Relaxed structures from a DFT study of the step Si2H6(g) → Si2H5* + H* (at two bonded surface atoms (bare Ge and bare Ge)) on otherwise H-covered Si(110)

They can include metastable forms, forms that only their symmetry keeps from distorting, and reference structures, such as a clean host or a free molecule. Many lattices were held, and may come from another functional. Learned potentials proposed many of the starting structures, and made any amorphous part.

A slab (2 Ge, 28 H and 60 Si atoms), relaxed in r2SCAN+rVV10 with the first 24 atoms held:
90
Lattice="11.5311 0 0 0 10.8716 0 0 0 24" pbc="T T F"
H 0 0.499 4.75
H 3.844 0.499 4.75
H 7.687 0.499 4.75
H 1.922 3.578 4.75
H 5.766 3.578 4.75
H 9.609 3.578 4.75
H 0 5.934 4.75
H 3.844 5.934 4.75
H 7.687 5.934 4.75
H 1.922 9.014 4.75
H 5.766 9.014 4.75
H 9.609 9.014 4.75
Si 0 1.359 5.967
Si 3.844 1.359 5.967
Si 7.687 1.359 5.967
Si 1.922 2.718 5.967
Si 5.766 2.718 5.967
Si 9.609 2.718 5.967
Si 0 6.795 5.967
Si 3.844 6.795 5.967
Si 7.687 6.795 5.967
Si 1.922 8.154 5.967
Si 5.766 8.154 5.967
Si 9.609 8.154 5.967
Si 0.001 0.001 7.876
Si 3.845 0.004 7.89
Si 7.687 0 7.878
Si 1.925 4.073 7.881
Si 5.764 4.075 7.878
Si 9.609 4.076 7.876
Si 0.001 5.429 7.874
Si 3.844 5.433 7.877
Si 7.687 5.433 7.877
Si 1.923 9.519 7.87
Si 5.765 9.515 7.878
Si 9.611 9.518 7.875
Si 0 1.361 9.793
Si 3.846 1.354 9.828
Si 7.686 1.36 9.795
Si 1.925 2.714 9.802
Si 5.764 2.719 9.799
Si 9.608 2.715 9.791
Si 0 6.791 9.786
Si 3.843 6.797 9.79
Si 7.695 6.802 9.786
Si 1.92 8.148 9.772
Si 5.768 8.151 9.79
Si 9.616 8.155 9.787
Si 0.002 0 11.709
Si 1.924 4.079 11.716
Si 5.772 4.11 11.692
Si 9.609 4.075 11.707
Si 3.84 5.448 11.713
Si 7.698 5.448 11.703
Si 11.53 5.431 11.703
Si 1.914 9.501 11.683
Si 5.775 9.5 11.714
Si 9.614 9.51 11.707
Si 3.845 10.836 11.742
Si 7.693 10.867 11.709
Si 7.725 1.349 13.621
Si 0.004 1.367 13.618
Si 1.904 2.724 13.631
Ge 5.796 2.734 13.631
Si 9.62 2.708 13.615
Si 3.836 6.814 13.628
Si 7.693 6.799 13.622
Si 11.521 6.793 13.612
Si 1.902 8.138 13.582
Si 5.77 8.137 13.623
Si 9.609 8.146 13.618
Ge 3.82 1.318 13.719
H 1.855 9.064 14.75
H 0.005 0.497 14.835
H 7.74 0.473 14.83
H 1.89 3.594 14.846
H 9.615 3.577 14.831
H 0 5.927 14.829
H 3.822 5.936 14.837
H 7.7 5.921 14.83
H 5.785 9.022 14.828
H 9.618 9.017 14.832
H 5.807 3.625 14.89
Si 4.095 0.563 15.976
H 5.565 0.426 16.177
H 3.544 8.314 16.552
H 3.679 1.78 16.733
Si 3.111 9.627 17.088
H 1.63 9.7 17.096
H 3.594 9.738 18.491

A slab (2 Ge, 28 H and 60 Si atoms), relaxed in rev-vdW-DF2 with the first 24 atoms held:
90
Lattice="11.5311 0 0 0 10.8716 0 0 0 24" pbc="T T F"
H 0 0.499 4.75
H 3.844 0.499 4.75
H 7.687 0.499 4.75
H 1.922 3.578 4.75
H 5.766 3.578 4.75
H 9.609 3.578 4.75
H 0 5.934 4.75
H 3.844 5.934 4.75
H 7.687 5.934 4.75
H 1.922 9.014 4.75
H 5.766 9.014 4.75
H 9.609 9.014 4.75
Si 0 1.359 5.967
Si 3.844 1.359 5.967
Si 7.687 1.359 5.967
Si 1.922 2.718 5.967
Si 5.766 2.718 5.967
Si 9.609 2.718 5.967
Si 0 6.795 5.967
Si 3.844 6.795 5.967
Si 7.687 6.795 5.967
Si 1.922 8.154 5.967
Si 5.766 8.154 5.967
Si 9.609 8.154 5.967
Si 0.001 0.006 7.89
Si 3.846 0.009 7.904
Si 7.687 0.003 7.891
Si 1.925 4.07 7.895
Si 5.765 4.072 7.892
Si 9.608 4.073 7.89
Si 0.001 5.432 7.888
Si 3.845 5.436 7.89
Si 7.687 5.436 7.89
Si 1.923 9.517 7.882
Si 5.765 9.513 7.89
Si 9.611 9.516 7.888
Si -0.001 1.36 9.82
Si 7.685 1.357 9.821
Si 1.925 2.717 9.828
Si 5.764 2.722 9.825
Si 9.607 2.717 9.817
Si 3.842 6.797 9.814
Si 7.695 6.802 9.81
Si 11.529 6.791 9.811
Si 1.918 8.152 9.794
Si 5.767 8.154 9.815
Si 9.615 8.161 9.812
Si 3.846 1.352 9.855
Si 0.001 0.006 11.748
Si 7.691 0.001 11.749
Si 5.77 4.108 11.728
Si 9.608 4.072 11.743
Si 11.527 5.437 11.74
Si 3.838 5.453 11.749
Si 7.697 5.453 11.738
Si 1.913 9.499 11.717
Si 9.612 9.508 11.746
Si 1.922 4.078 11.752
Si 5.775 9.496 11.752
Si 3.844 10.839 11.781
Si 1.902 8.143 13.631
Si 7.72 1.349 13.679
Si -0.001 1.365 13.676
Si 1.896 2.735 13.687
Ge 5.787 2.745 13.692
Si 9.616 2.716 13.671
Si 3.835 6.809 13.682
Si 7.693 6.793 13.677
Si 11.52 6.79 13.667
Si 5.771 8.139 13.678
Si 9.608 8.152 13.675
Ge 3.809 1.312 13.781
H 1.854 9.091 14.798
H 0.002 0.476 14.895
H 7.74 0.452 14.889
H 1.884 3.624 14.904
H 9.614 3.606 14.888
H 0.002 5.904 14.886
H 3.818 5.913 14.894
H 7.702 5.894 14.887
H 5.788 9.041 14.886
H 9.617 9.042 14.891
H 5.802 3.659 14.952
Si 4.092 0.546 16.049
H 5.575 0.409 16.246
H 3.539 8.277 16.604
H 3.673 1.774 16.812
H 1.606 9.673 17.148
Si 3.098 9.596 17.153
H 3.577 9.695 18.57

A slab (2 Ge, 28 H and 60 Si atoms), relaxed in PBEsol with the first 24 atoms held:
90
Lattice="11.5311 0 0 0 10.8716 0 0 0 24" pbc="T T F"
H 0 0.499 4.75
H 3.844 0.499 4.75
H 7.687 0.499 4.75
H 1.922 3.578 4.75
H 5.766 3.578 4.75
H 9.609 3.578 4.75
H 0 5.934 4.75
H 3.844 5.934 4.75
H 7.687 5.934 4.75
H 1.922 9.014 4.75
H 5.766 9.014 4.75
H 9.609 9.014 4.75
Si 0 1.359 5.967
Si 3.844 1.359 5.967
Si 7.687 1.359 5.967
Si 1.922 2.718 5.967
Si 5.766 2.718 5.967
Si 9.609 2.718 5.967
Si 0 6.795 5.967
Si 3.844 6.795 5.967
Si 7.687 6.795 5.967
Si 1.922 8.154 5.967
Si 5.766 8.154 5.967
Si 9.609 8.154 5.967
Si 0.001 0.002 7.877
Si 3.845 0.006 7.892
Si 7.686 0.001 7.879
Si 1.925 4.073 7.882
Si 5.764 4.074 7.88
Si 9.608 4.076 7.877
Si 0.001 5.43 7.876
Si 3.844 5.434 7.878
Si 7.687 5.434 7.878
Si 1.923 9.519 7.871
Si 5.764 9.516 7.878
Si 9.611 9.518 7.875
Si 3.845 1.354 9.831
Si 7.684 1.36 9.798
Si 11.53 1.362 9.795
Si 1.924 2.715 9.805
Si 5.763 2.72 9.802
Si 9.606 2.717 9.794
Si 3.842 6.798 9.792
Si 7.693 6.803 9.788
Si 11.529 6.792 9.788
Si 1.918 8.149 9.775
Si 5.766 8.152 9.792
Si 9.614 8.157 9.789
Si -0.001 0.002 11.711
Si 1.921 4.079 11.719
Si 5.769 4.108 11.698
Si 9.606 4.075 11.71
Si 3.838 5.449 11.716
Si 7.695 5.45 11.706
Si 11.527 5.433 11.707
Si 1.911 9.502 11.689
Si 5.773 9.501 11.716
Si 9.611 9.511 11.71
Si 3.842 10.838 11.746
Si 7.69 10.87 11.714
Si 7.714 1.353 13.628
Si 11.527 1.369 13.622
Si 1.897 2.725 13.636
Ge 5.783 2.736 13.641
Si 9.613 2.71 13.62
Si 3.835 6.815 13.631
Si 7.69 6.802 13.626
Si 11.52 6.796 13.617
Si 1.903 8.141 13.592
Si 5.768 8.141 13.628
Si 9.607 8.148 13.622
Ge 3.81 1.316 13.724
H 7.729 0.467 14.848
H 11.53 0.489 14.848
H 9.612 3.589 14.846
H 7.698 5.913 14.844
H 11.529 5.918 14.843
H 5.774 9.038 14.844
H 9.616 9.03 14.845
H 1.867 9.071 14.78
H 1.886 3.603 14.862
H 5.797 3.634 14.903
H 3.823 5.93 14.852
Si 4.104 0.548 15.971
H 5.591 0.405 16.155
H 3.555 8.281 16.514
H 3.696 1.772 16.749
Si 3.118 9.603 17.068
H 1.622 9.681 17.078
H 3.604 9.702 18.488
